Relaxed structures from a DFT study of the aqueous cleavage of the Si-Si bond of Si(SiH3)(OH)2-SiH3 (a cluster model of silicon) by HCl; 3 further explicit waters, its parts already together

They can include metastable forms and fragments. Learned potentials proposed many of the starting structures.

The reactants' complex (1 Cl, 15 H, 5 O and 3 Si atoms, singlet), relaxed in B3LYP-D4 in a continuum of water:
24
pbc="F F F"
O 1.556 0.8 -0.264
Si 0.069 1.109 -0.907
O -1.113 1.128 0.299
Si 0.221 3.244 -1.886
Si -0.635 -0.583 -2.386
Cl 2.231 -2.09 0.541
O 1.138 -0.684 3.129
O -1.206 -0.779 2.119
O -0.729 -3 0.968
H 1.788 -0.132 -0.012
H -1.229 1.943 0.815
H -1.093 3.644 -2.455
H 1.227 3.222 -2.98
H 0.633 4.254 -0.874
H -1.761 -0.073 -3.214
H 0.481 -0.961 -3.292
H -1.099 -1.794 -1.663
H -1.119 -1.686 1.627
H 1.507 0.211 3.199
H 1.622 -1.109 2.379
H -0.295 -0.668 2.593
H -1.232 -0.064 1.409
H -1.18 -3.11 0.116
H 0.217 -2.821 0.739

The products' complex (1 Cl, 15 H, 5 O and 3 Si atoms, singlet), relaxed in B3LYP-D4 in a continuum of water:
24
pbc="F F F"
O 0.256 1.588 -1.694
Si -0.748 0.389 -1.27
O -0.67 0.162 0.35
Si -0.328 -1.531 -2.539
Si 2.043 -1.546 1.012
Cl -2.739 0.965 -1.7
O 0.251 2.095 2.086
O -1.999 -1.807 1.508
O 0.57 3.684 -0.11
H 2.363 -0.506 0.007
H -1.197 -0.574 0.779
H 1.109 -1.897 -2.476
H -0.711 -1.285 -3.953
H -1.144 -2.649 -1.999
H 1.603 -0.913 2.278
H 3.263 -2.353 1.275
H 0.981 -2.441 0.495
H 0.475 3.221 0.761
H -0.055 1.337 1.536
H 1.089 1.802 2.474
H -2.941 -1.816 1.272
H -1.656 -2.656 1.185
H 0.349 2.416 -1.131
H -0.166 4.314 -0.148

A reactant or product on its own (1 Cl, 5 H, 2 O and 2 Si atoms, singlet), relaxed in B3LYP-D4 in a continuum of water:
10
pbc="F F F"
O 0.136 -0.379 -1.846
Si 0.532 -0.009 -0.3
O 1.143 1.5 -0.121
Si -1.367 -0.227 1.038
Cl 2.02 -1.363 0.309
H 0.81 -0.44 -2.542
H 2.006 1.746 -0.493
H -2.4 0.745 0.6
H -1.888 -1.61 0.906
H -0.992 0.037 2.449
